Relaxed structures from a DFT study of Sc2C (P-3m1)

They can include metastable forms and reference structures, such as a clean host or a free molecule. Learned potentials proposed many of the starting structures, and made any amorphous part.

A crystal (1 C and 2 Sc atoms), relaxed in rev-vdW-DF2:
3
Lattice="3.3047 0 0 -1.6524 2.862 0 0 0 5.6215" pbc="T T T"
Sc 0 1.908 1.581
C 0 0 2.811
Sc 1.652 0.954 4.041
